Relaxed structures from a DFT study of Rh on Ru's site at the basal ⟨a⟩ edge dislocation in Ru (P63/mmc)

They can include metastable forms and reference structures, such as a clean host or a free molecule. Learned potentials proposed many of the starting structures, and made any amorphous part.

The defect in the dipole's cell (RhRu743), relaxed in PBEsol with the first 500 atoms held:
744
Lattice="41.8698 0 0 0.0729 25.5336 2.3305 0 0 9.3219" pbc="T T T"
Ru 9.901 5.577 0.554
Ru 4.471 1.298 0.74
Ru 15.733 1.311 0.733
Ru 7.262 1.406 0.698
Ru 10.095 1.443 0.69
Ru 12.938 1.419 0.696
Ru 4.173 5.471 0.749
Ru 16.022 5.474 0.738
Ru 7.103 5.578 0.681
Ru 13.245 5.621 0.669
Ru 24.102 0.865 0.804
Ru 21.319 1.009 0.784
Ru 1.676 1.15 0.764
Ru 18.534 1.159 0.763
Ru 29.698 4.915 0.788
Ru 32.416 4.92 0.789
Ru 26.981 4.971 0.786
Ru 35.134 4.976 0.785
Ru 24.264 5.072 0.781
Ru 37.849 5.077 0.781
Ru 21.541 5.201 0.775
Ru 40.57 5.202 0.775
Ru 1.43 5.335 0.768
Ru 18.815 5.339 0.767
Ru 8.628 3.496 1.405
Ru 11.547 3.532 1.365
Ru 0.19 3.17 1.537
Ru 20.036 3.173 1.536
Ru 2.963 3.311 1.514
Ru 17.249 3.324 1.504
Ru 5.788 3.47 1.456
Ru 14.428 3.473 1.461
Ru 31.063 7.032 1.546
Ru 25.691 7.139 1.548
Ru 28.376 7.061 1.546
Ru 33.751 7.065 1.547
Ru 36.436 7.144 1.549
Ru 25.809 11.398 1.529
Ru 23.187 11.537 1.545
Ru 23.345 15.846 1.531
Ru 25.554 2.906 1.566
Ru 22.799 3.031 1.552
Ru 23.013 7.254 1.551
Ru 39.115 7.257 1.551
Ru 20.35 7.39 1.56
Ru 41.782 7.389 1.557
Ru 2.553 7.53 1.575
Ru 17.712 7.539 1.58
Ru 5.15 7.698 1.622
Ru 15.136 7.723 1.636
Ru 20.576 11.691 1.563
Ru 41.578 11.687 1.561
Ru 2.316 11.837 1.58
Ru 17.971 11.848 1.583
Ru 4.92 11.984 1.602
Ru 15.368 11.998 1.605
Ru 7.533 12.089 1.621
Ru 10.146 12.115 1.636
Ru 12.755 12.094 1.623
Ru 20.738 16.004 1.55
Ru 18.112 16.15 1.561
Ru 4.835 16.262 1.568
Ru 7.493 16.35 1.574
Ru 15.468 16.273 1.569
Ru 10.153 16.38 1.577
Ru 12.812 16.356 1.575
Ru 7.663 7.888 1.708
Ru 12.62 7.874 1.74
Ru 10.159 7.818 1.769
Ru 11.422 5.6 2.842
Ru 8.68 5.588 2.918
Ru 8.665 1.425 3.028
Ru 11.523 1.447 3.008
Ru 14.332 1.374 3.049
Ru 5.598 5.536 3.048
Ru 25.491 0.802 3.143
Ru 22.711 0.936 3.125
Ru 19.927 1.083 3.104
Ru 3.072 1.224 3.084
Ru 17.135 1.235 3.081
Ru 5.876 1.366 3.051
Ru 28.34 4.937 3.118
Ru 31.057 4.91 3.119
Ru 25.622 5.018 3.114
Ru 36.492 5.023 3.114
Ru 22.904 5.135 3.109
Ru 39.209 5.138 3.109
Ru 0.062 5.268 3.103
Ru 20.179 5.269 3.102
Ru 2.804 5.402 3.094
Ru 17.424 5.408 3.087
Ru 14.637 5.551 3.055
Ru 28.409 9.181 3.082
Ru 31.069 9.156 3.08
Ru 33.728 9.185 3.083
Ru 25.753 9.265 3.088
Ru 36.386 9.271 3.089
Ru 23.11 9.389 3.096
Ru 39.031 9.393 3.096
Ru 20.483 9.535 3.108
Ru 41.662 9.532 3.106
Ru 2.405 9.682 3.123
Ru 17.877 9.694 3.126
Ru 23.251 13.691 3.074
Ru 20.646 13.848 3.094
Ru 2.259 13.991 3.11
Ru 18.035 14.002 3.112
Ru 4.883 14.128 3.126
Ru 15.413 14.139 3.127
Ru 7.516 14.218 3.138
Ru 12.781 14.225 3.141
Ru 10.149 14.255 3.145
Ru 23.505 17.998 3.076
Ru 20.871 18.149 3.099
Ru 18.208 18.285 3.106
Ru 4.784 18.389 3.108
Ru 15.529 18.399 3.109
Ru 7.47 18.469 3.11
Ru 10.157 18.503 3.111
Ru 12.845 18.476 3.11
Ru 21.185 22.365 3.122
Ru 18.419 22.509 3.104
Ru 4.67 22.621 3.091
Ru 15.664 22.633 3.09
Ru 7.418 22.709 3.08
Ru 10.166 22.745 3.076
Ru 12.916 22.717 3.08
Ru 4.992 9.849 3.151
Ru 15.295 9.866 3.158
Ru 7.577 9.971 3.202
Ru 10.145 9.992 3.228
Ru 12.716 9.982 3.209
Ru 10.095 3.496 3.707
Ru 12.965 3.523 3.729
Ru 4.374 3.387 3.818
Ru 15.847 3.402 3.819
Ru 7.219 3.535 3.766
Ru 6.004 24.78 3.836
Ru 14.339 24.794 3.835
Ru 8.776 24.852 3.818
Ru 11.563 24.857 3.816
Ru 26.929 2.857 3.902
Ru 24.178 2.965 3.89
Ru 21.42 3.101 3.875
Ru 40.679 3.101 3.876
Ru 1.574 3.241 3.858
Ru 18.645 3.248 3.851
Ru 29.719 7.038 3.877
Ru 32.407 7.041 3.877
Ru 27.032 7.095 3.877
Ru 35.094 7.098 3.878
Ru 24.351 7.192 3.88
Ru 37.776 7.198 3.88
Ru 21.679 7.32 3.885
Ru 40.451 7.322 3.884
Ru 1.236 7.458 3.894
Ru 19.028 7.463 3.896
Ru 3.858 7.61 3.922
Ru 16.419 7.627 3.931
Ru 27.124 11.348 3.852
Ru 24.496 11.463 3.868
Ru 21.881 11.614 3.884
Ru 1.012 11.762 3.901
Ru 19.273 11.769 3.903
Ru 3.618 11.914 3.922
Ru 16.671 11.926 3.925
Ru 6.225 12.043 3.942
Ru 14.065 12.057 3.946
Ru 22.046 15.927 3.871
Ru 19.427 16.079 3.886
Ru 3.511 16.205 3.895
Ru 16.792 16.215 3.895
Ru 6.163 16.311 3.901
Ru 14.141 16.321 3.902
Ru 8.823 16.374 3.906
Ru 11.482 16.376 3.906
Ru 22.414 20.2 3.89
Ru 19.677 20.339 3.882
Ru 3.369 20.455 3.876
Ru 16.955 20.466 3.876
Ru 6.086 20.557 3.871
Ru 8.803 20.618 3.868
Ru 11.521 20.618 3.868
Ru 14.239 20.567 3.871
Ru 22.684 24.381 3.895
Ru 19.899 24.53 3.872
Ru 3.228 24.663 3.855
Ru 17.116 24.674 3.852
Ru 6.408 7.809 3.983
Ru 13.884 7.835 4.021
Ru 8.841 12.116 3.961
Ru 11.449 12.112 3.962
Ru 8.9 7.882 4.086
Ru 11.399 7.853 4.086
Ru 10.269 5.571 5.209
Ru 13.051 5.58 5.301
Ru 21.319 1.009 5.445
Ru 1.677 1.151 5.426
Ru 18.533 1.158 5.423
Ru 4.471 1.296 5.399
Ru 15.732 1.314 5.398
Ru 7.263 1.408 5.362
Ru 10.099 1.441 5.35
Ru 12.938 1.415 5.354
Ru 29.699 4.918 5.45
Ru 32.417 4.917 5.449
Ru 26.981 4.971 5.446
Ru 35.133 4.976 5.447
Ru 24.264 5.072 5.442
Ru 37.85 5.078 5.442
Ru 21.542 5.2 5.436
Ru 40.57 5.203 5.437
Ru 1.424 5.335 5.429
Ru 18.805 5.34 5.428
Ru 4.2 5.466 5.408
Ru 16.055 5.485 5.403
Ru 6.974 5.611 5.356
Ru 27.08 9.217 5.416
Ru 29.738 9.161 5.411
Ru 32.398 9.161 5.412
Ru 35.058 9.222 5.416
Ru 24.429 9.324 5.422
Ru 37.711 9.328 5.423
Ru 21.794 9.461 5.431
Ru 40.349 9.462 5.431
Ru 1.101 9.605 5.444
Ru 19.177 9.613 5.447
Ru 24.552 13.614 5.393
Ru 21.949 13.77 5.415
Ru 19.341 13.926 5.434
Ru 3.57 14.062 5.449
Ru 22.193 18.076 5.422
Ru 19.542 18.219 5.433
Ru 3.444 18.335 5.437
Ru 16.87 18.346 5.438
Ru 6.126 18.435 5.439
Ru 14.188 18.442 5.44
Ru 8.813 18.493 5.441
Ru 11.502 18.498 5.441
Ru 19.799 22.439 5.442
Ru 3.295 22.563 5.428
Ru 17.041 22.574 5.428
Ru 6.044 22.671 5.416
Ru 8.793 22.734 5.408
Ru 11.54 22.739 5.406
Ru 14.29 22.681 5.415
Ru 24.102 0.865 5.465
Ru 3.703 9.761 5.466
Ru 16.585 9.782 5.469
Ru 6.28 9.925 5.505
Ru 14.003 9.938 5.516
Ru 16.725 14.076 5.45
Ru 6.198 14.183 5.463
Ru 8.833 14.246 5.474
Ru 14.098 14.19 5.466
Ru 11.465 14.251 5.474
Ru 22.573 22.291 5.466
Ru 8.864 9.995 5.552
Ru 11.425 9.997 5.553
Ru 8.654 3.524 6.037
Ru 5.778 3.46 6.131
Ru 11.563 3.492 6.06
Ru 14.411 3.491 6.104
Ru 10.173 24.868 6.145
Ru 25.555 2.905 6.227
Ru 22.8 3.03 6.213
Ru 0.189 3.17 6.199
Ru 20.034 3.174 6.195
Ru 2.968 3.313 6.171
Ru 17.253 3.323 6.17
Ru 31.063 7.032 6.207
Ru 25.691 7.139 6.209
Ru 28.375 7.061 6.207
Ru 33.75 7.065 6.208
Ru 36.436 7.144 6.209
Ru 23.013 7.254 6.212
Ru 39.115 7.258 6.212
Ru 20.35 7.39 6.219
Ru 41.782 7.389 6.219
Ru 2.556 7.528 6.234
Ru 17.717 7.541 6.242
Ru 25.809 11.4 6.19
Ru 23.187 11.538 6.206
Ru 20.576 11.691 6.224
Ru 41.578 11.687 6.222
Ru 2.316 11.837 6.241
Ru 17.971 11.849 6.244
Ru 23.345 15.846 6.192
Ru 20.739 16.005 6.21
Ru 18.112 16.15 6.222
Ru 4.835 16.262 6.229
Ru 7.493 16.349 6.235
Ru 15.468 16.273 6.23
Ru 10.152 16.38 6.238
Ru 12.812 16.356 6.235
Ru 21.04 20.27 6.215
Ru 18.316 20.404 6.209
Ru 4.727 20.509 6.204
Ru 15.597 20.52 6.204
Ru 7.445 20.594 6.2
Ru 10.162 20.626 6.198
Ru 12.879 20.6 6.2
Ru 24.083 24.305 6.236
Ru 21.291 24.456 6.213
Ru 18.507 24.604 6.193
Ru 4.617 24.726 6.174
Ru 15.727 24.736 6.174
Ru 7.388 24.823 6.159
Ru 12.949 24.831 6.153
Ru 5.148 7.696 6.282
Ru 15.139 7.734 6.302
Ru 4.92 11.984 6.263
Ru 15.369 11.998 6.266
Ru 7.533 12.088 6.28
Ru 10.145 12.115 6.297
Ru 12.755 12.094 6.286
Ru 10.139 7.82 6.431
Ru 7.669 7.877 6.381
Ru 12.633 7.89 6.387
Ru 8.727 5.606 7.514
Ru 11.46 5.591 7.553
Ru 3.073 1.223 7.745
Ru 17.135 1.237 7.741
Ru 5.872 1.363 7.715
Ru 8.673 1.441 7.674
Ru 11.529 1.432 7.689
Ru 14.325 1.382 7.705
Ru 5.578 5.539 7.727
Ru 14.614 5.551 7.693
Ru 28.409 9.181 7.743
Ru 31.068 9.156 7.74
Ru 33.728 9.184 7.744
Ru 25.753 9.266 7.749
Ru 23.251 13.691 7.735
Ru 23.509 18.001 7.739
Ru 7.418 22.709 7.742
Ru 10.167 22.744 7.737
Ru 12.915 22.716 7.74
Ru 25.493 0.8 7.807
Ru 22.712 0.935 7.785
Ru 19.926 1.083 7.765
Ru 28.34 4.937 7.779
Ru 31.057 4.91 7.78
Ru 25.622 5.018 7.775
Ru 36.492 5.023 7.775
Ru 22.904 5.135 7.77
Ru 39.209 5.138 7.77
Ru 0.06 5.268 7.764
Ru 20.178 5.269 7.763
Ru 2.807 5.401 7.752
Ru 17.427 5.41 7.752
Ru 36.386 9.271 7.75
Ru 23.109 9.389 7.757
Ru 39.031 9.393 7.757
Ru 20.483 9.535 7.768
Ru 41.662 9.532 7.768
Ru 2.405 9.682 7.783
Ru 17.878 9.694 7.788
Ru 4.992 9.846 7.812
Ru 15.296 9.871 7.82
Ru 20.646 13.849 7.755
Ru 2.259 13.991 7.771
Ru 18.035 14.002 7.772
Ru 4.883 14.127 7.786
Ru 15.413 14.14 7.789
Ru 7.516 14.219 7.8
Ru 12.781 14.225 7.801
Ru 10.149 14.255 7.806
Ru 20.871 18.149 7.758
Ru 18.207 18.285 7.767
Ru 4.785 18.389 7.769
Ru 15.53 18.399 7.77
Ru 7.469 18.47 7.771
Ru 10.158 18.503 7.772
Ru 12.845 18.476 7.771
Ru 21.182 22.366 7.782
Ru 18.419 22.508 7.765
Ru 4.671 22.622 7.751
Ru 15.664 22.633 7.752
Ru 7.572 9.978 7.861
Ru 10.147 9.992 7.889
Ru 12.711 9.979 7.872
Ru 7.233 3.523 8.403
Ru 10.09 3.501 8.373
Ru 12.978 3.547 8.415
Ru 21.419 3.101 8.536
Ru 40.678 3.101 8.538
Ru 1.576 3.241 8.517
Ru 18.647 3.249 8.515
Ru 4.365 3.387 8.488
Ru 15.836 3.402 8.469
Ru 29.719 7.039 8.538
Ru 32.407 7.04 8.538
Ru 27.032 7.094 8.539
Ru 35.094 7.1 8.539
Ru 24.351 7.193 8.541
Ru 37.776 7.197 8.541
Ru 21.679 7.32 8.545
Ru 40.451 7.322 8.545
Ru 27.124 11.346 8.514
Ru 24.496 11.464 8.529
Ru 21.881 11.613 8.545
Ru 22.045 15.927 8.533
Ru 19.428 16.078 8.547
Ru 19.678 20.338 8.543
Ru 3.37 20.455 8.537
Ru 16.956 20.466 8.537
Ru 6.086 20.557 8.532
Ru 8.803 20.615 8.529
Ru 11.521 20.622 8.529
Ru 14.238 20.566 8.532
Ru 19.899 24.531 8.533
Ru 3.229 24.663 8.515
Ru 17.116 24.675 8.513
Ru 6.003 24.781 8.498
Ru 8.778 24.85 8.479
Ru 14.338 24.793 8.495
Ru 11.565 24.858 8.479
Ru 26.929 2.857 8.563
Ru 24.178 2.964 8.551
Ru 1.237 7.458 8.554
Ru 19.03 7.463 8.559
Ru 3.858 7.607 8.583
Ru 16.42 7.631 8.595
Ru 1.012 11.762 8.562
Ru 19.273 11.769 8.564
Ru 3.618 11.912 8.583
Ru 16.671 11.928 8.587
Ru 6.224 12.047 8.604
Ru 8.841 12.112 8.62
Ru 11.449 12.118 8.625
Ru 14.064 12.053 8.607
Ru 3.511 16.204 8.556
Ru 16.792 16.216 8.557
Ru 6.163 16.312 8.562
Ru 14.141 16.32 8.564
Ru 8.823 16.373 8.567
Ru 11.483 16.377 8.567
Ru 22.405 20.2 8.551
Ru 22.684 24.38 8.554
Ru 6.411 7.811 8.66
Ru 13.888 7.837 8.66
Ru 8.905 7.877 8.739
Ru 11.405 7.865 8.753
Ru 27.08 9.218 10.076
Ru 29.738 9.159 10.072
Ru 32.398 9.162 10.073
Ru 35.058 9.221 10.077
Ru 24.429 9.323 10.083
Ru 37.71 9.328 10.084
Ru 21.794 9.461 10.093
Ru 40.349 9.461 10.092
Ru 1.102 9.605 10.105
Ru 19.177 9.613 10.107
Ru 3.701 9.763 10.126
Ru 16.581 9.779 10.133
Ru 24.551 13.611 10.053
Ru 21.949 13.771 10.076
Ru 19.341 13.926 10.095
Ru 3.57 14.063 10.11
Ru 16.725 14.075 10.112
Ru 6.198 14.181 10.124
Ru 8.833 14.248 10.134
Ru 11.465 14.249 10.136
Ru 14.098 14.192 10.126
Ru 22.192 18.076 10.081
Ru 19.542 18.219 10.095
Ru 3.444 18.335 10.098
Ru 16.87 18.346 10.099
Ru 6.126 18.434 10.101
Ru 14.188 18.444 10.101
Ru 8.813 18.495 10.102
Ru 11.502 18.497 10.102
Ru 22.571 22.291 10.124
Ru 19.8 22.439 10.104
Ru 3.295 22.563 10.089
Ru 17.041 22.575 10.089
Ru 6.044 22.671 10.077
Ru 8.793 22.735 10.068
Ru 11.541 22.739 10.069
Ru 14.289 22.68 10.076
Ru 6.283 9.923 10.167
Ru 14.004 9.938 10.177
Ru 8.863 10.001 10.21
Ru 11.424 9.991 10.218
Ru 4.617 24.724 10.837
Ru 15.725 24.739 10.833
Ru 7.392 24.823 10.816
Ru 12.953 24.833 10.817
Ru 10.167 24.869 10.807
Ru 21.041 20.27 10.877
Ru 18.316 20.404 10.87
Ru 4.728 20.509 10.865
Ru 15.597 20.52 10.865
Ru 7.445 20.593 10.861
Ru 10.162 20.626 10.859
Ru 12.88 20.6 10.861
Ru 24.082 24.303 10.898
Ru 21.292 24.456 10.874
Ru 18.506 24.604 10.854
Ru 26.878 0.747 0.822
Ru 29.652 0.681 0.84
Ru 32.438 0.684 0.84
Ru 35.214 0.75 0.821
Ru 37.987 0.867 0.804
Ru 40.767 1.007 0.785
Ru 31.078 15.546 1.427
Ru 28.514 15.559 1.446
Ru 28.44 11.313 1.516
Ru 31.072 11.28 1.511
Ru 33.706 11.315 1.517
Ru 36.338 11.403 1.53
Ru 38.963 11.54 1.545
Ru 33.652 15.558 1.452
Ru 25.928 15.669 1.499
Ru 36.234 15.681 1.502
Ru 38.82 15.848 1.533
Ru 41.431 15.999 1.55
Ru 28.303 2.822 1.577
Ru 31.051 2.792 1.581
Ru 33.8 2.823 1.576
Ru 36.547 2.91 1.567
Ru 39.299 3.033 1.553
Ru 2.19 16.139 1.56
Ru 28.595 17.646 2.932
Ru 33.568 17.645 2.93
Ru 31.095 17.726 2.884
Ru 28.467 13.443 3.032
Ru 31.078 13.421 3.02
Ru 33.689 13.445 3.036
Ru 26.087 17.809 3.019
Ru 36.081 17.824 3.031
Ru 36.599 0.803 3.145
Ru 39.376 0.936 3.124
Ru 0.286 1.078 3.105
Ru 33.775 4.941 3.117
Ru 25.853 13.54 3.052
Ru 36.303 13.546 3.053
Ru 38.907 13.692 3.075
Ru 41.515 13.844 3.094
Ru 38.671 17.997 3.081
Ru 41.309 18.143 3.1
Ru 2.106 18.274 3.105
Ru 23.963 22.216 3.148
Ru 38.247 22.218 3.148
Ru 41.027 22.36 3.121
Ru 1.918 22.499 3.104
Ru 28.268 0.707 3.165
Ru 31.043 0.669 3.174
Ru 33.829 0.71 3.16
Ru 26.801 22.049 3.214
Ru 35.44 22.073 3.189
Ru 29.646 22.046 3.259
Ru 32.545 22.018 3.284
Ru 29.757 11.286 3.843
Ru 32.388 11.289 3.843
Ru 29.799 15.538 3.764
Ru 32.36 15.543 3.763
Ru 27.22 15.601 3.803
Ru 34.945 15.604 3.808
Ru 24.639 15.758 3.849
Ru 37.523 15.766 3.85
Ru 29.678 2.799 3.911
Ru 32.426 2.801 3.91
Ru 35.173 2.863 3.903
Ru 37.923 2.968 3.891
Ru 35.023 11.35 3.854
Ru 37.652 11.468 3.868
Ru 40.271 11.613 3.884
Ru 40.122 15.924 3.872
Ru 0.874 16.07 3.886
Ru 25.16 20.054 3.914
Ru 37.032 20.059 3.91
Ru 39.784 20.196 3.889
Ru 0.651 20.329 3.882
Ru 25.483 24.225 3.92
Ru 36.743 24.231 3.921
Ru 39.539 24.38 3.893
Ru 0.45 24.524 3.874
Rh 34.193 19.929 3.977
Ru 28.156 19.958 4.014
Ru 28.275 24.125 3.964
Ru 31.112 24.096 3.97
Ru 33.95 24.122 3.957
Ru 30.924 19.964 4.112
Ru 29.832 17.68 5.23
Ru 32.334 17.661 5.228
Ru 27.343 17.704 5.3
Ru 34.827 17.712 5.324
Ru 40.766 1.007 5.445
Ru 29.774 13.424 5.355
Ru 32.381 13.42 5.355
Ru 27.158 13.481 5.372
Ru 34.998 13.488 5.375
Ru 37.605 13.616 5.394
Ru 40.21 13.769 5.416
Ru 0.952 13.918 5.433
Ru 24.805 17.913 5.388
Ru 37.37 17.92 5.393
Ru 39.987 18.072 5.423
Ru 0.771 18.21 5.434
Ru 0.539 22.43 5.443
Ru 26.878 0.746 5.483
Ru 29.653 0.682 5.502
Ru 32.441 0.682 5.501
Ru 35.212 0.751 5.482
Ru 37.988 0.867 5.464
Ru 25.369 22.137 5.498
Ru 36.839 22.139 5.502
Ru 39.642 22.29 5.461
Ru 28.243 22.016 5.587
Ru 31.109 22.041 5.612
Ru 33.988 22.007 5.563
Ru 31.081 15.546 6.088
Ru 28.509 15.555 6.11
Ru 33.649 15.563 6.112
Ru 28.302 2.822 6.237
Ru 31.052 2.792 6.242
Ru 33.8 2.824 6.239
Ru 36.548 2.911 6.227
Ru 39.3 3.033 6.214
Ru 28.441 11.313 6.177
Ru 31.073 11.281 6.172
Ru 33.706 11.315 6.179
Ru 36.338 11.403 6.191
Ru 38.963 11.54 6.206
Ru 25.929 15.674 6.161
Ru 36.234 15.681 6.163
Ru 38.82 15.848 6.193
Ru 41.431 15.999 6.211
Ru 2.19 16.139 6.222
Ru 23.793 20.13 6.231
Ru 38.413 20.129 6.226
Ru 41.157 20.263 6.215
Ru 2.009 20.394 6.209
Ru 38.142 24.304 6.235
Ru 40.93 24.452 6.214
Ru 1.839 24.594 6.195
Ru 26.58 19.988 6.262
Ru 35.624 19.988 6.282
Ru 29.689 24.092 6.31
Ru 32.548 24.11 6.292
Ru 26.882 24.165 6.27
Ru 35.337 24.163 6.271
Ru 32.493 19.946 6.421
Ru 29.757 19.937 6.475
Ru 31.071 17.721 7.546
Ru 33.569 17.649 7.601
Ru 28.607 17.662 7.58
Ru 28.467 13.444 7.695
Ru 31.077 13.421 7.681
Ru 33.689 13.446 7.695
Ru 25.854 13.541 7.713
Ru 36.303 13.546 7.714
Ru 38.907 13.692 7.736
Ru 26.089 17.817 7.684
Ru 36.081 17.819 7.693
Ru 38.67 17.999 7.741
Ru 28.263 0.707 7.822
Ru 31.049 0.669 7.834
Ru 33.824 0.708 7.826
Ru 36.599 0.806 7.803
Ru 39.377 0.937 7.785
Ru 0.285 1.078 7.766
Ru 33.774 4.94 7.779
Ru 41.515 13.843 7.755
Ru 41.31 18.142 7.76
Ru 2.106 18.275 7.767
Ru 23.967 22.215 7.814
Ru 38.249 22.218 7.806
Ru 41.026 22.361 7.782
Ru 1.918 22.498 7.766
Ru 32.578 22.044 7.918
Ru 26.786 22.066 7.857
Ru 35.418 22.057 7.867
Ru 29.665 22.008 7.953
Ru 29.8 15.544 8.421
Ru 32.361 15.537 8.427
Ru 29.757 11.288 8.503
Ru 32.388 11.288 8.504
Ru 35.023 11.352 8.514
Ru 37.652 11.469 8.529
Ru 40.271 11.613 8.544
Ru 27.219 15.6 8.464
Ru 34.941 15.608 8.47
Ru 24.642 15.761 8.508
Ru 37.524 15.764 8.512
Ru 40.122 15.924 8.533
Ru 0.874 16.07 8.547
Ru 0.648 20.33 8.543
Ru 0.449 24.524 8.534
Ru 29.677 2.798 8.57
Ru 32.425 2.801 8.572
Ru 35.174 2.862 8.564
Ru 37.923 2.968 8.551
Ru 27.973 19.918 8.648
Ru 25.194 20.063 8.579
Ru 37.031 20.059 8.573
Ru 39.788 20.196 8.55
Ru 28.276 24.121 8.622
Ru 31.117 24.095 8.63
Ru 33.952 24.124 8.626
Ru 25.482 24.229 8.585
Ru 36.742 24.231 8.579
Ru 39.54 24.381 8.555
Ru 34.083 19.958 8.653
Ru 31.298 19.962 8.769
Ru 29.826 17.669 9.885
Ru 32.328 17.666 9.896
Ru 29.774 13.418 10.014
Ru 32.382 13.424 10.018
Ru 27.158 13.485 10.034
Ru 34.999 13.486 10.035
Ru 27.34 17.704 9.981
Ru 34.819 17.719 9.974
Ru 24.804 17.91 10.047
Ru 37.605 13.617 10.056
Ru 40.211 13.769 10.076
Ru 0.952 13.917 10.094
Ru 37.37 17.918 10.05
Ru 39.987 18.073 10.084
Ru 0.771 18.21 10.095
Ru 39.64 22.29 10.124
Ru 0.54 22.431 10.103
Ru 28.231 21.994 10.224
Ru 33.977 22.009 10.248
Ru 25.379 22.137 10.17
Ru 36.851 22.143 10.154
Ru 31.11 22.039 10.269
Ru 26.601 19.988 10.945
Ru 35.652 19.986 10.909
Ru 23.79 20.128 10.888
Ru 38.412 20.128 10.889
Ru 41.158 20.263 10.876
Ru 2.01 20.394 10.87
Ru 26.889 24.158 10.935
Ru 35.346 24.165 10.93
Ru 38.142 24.307 10.897
Ru 40.931 24.452 10.875
Ru 1.839 24.594 10.855
Ru 29.683 24.107 10.952
Ru 32.536 24.093 10.969
Ru 29.723 19.946 11.085
Ru 32.441 19.934 11.127
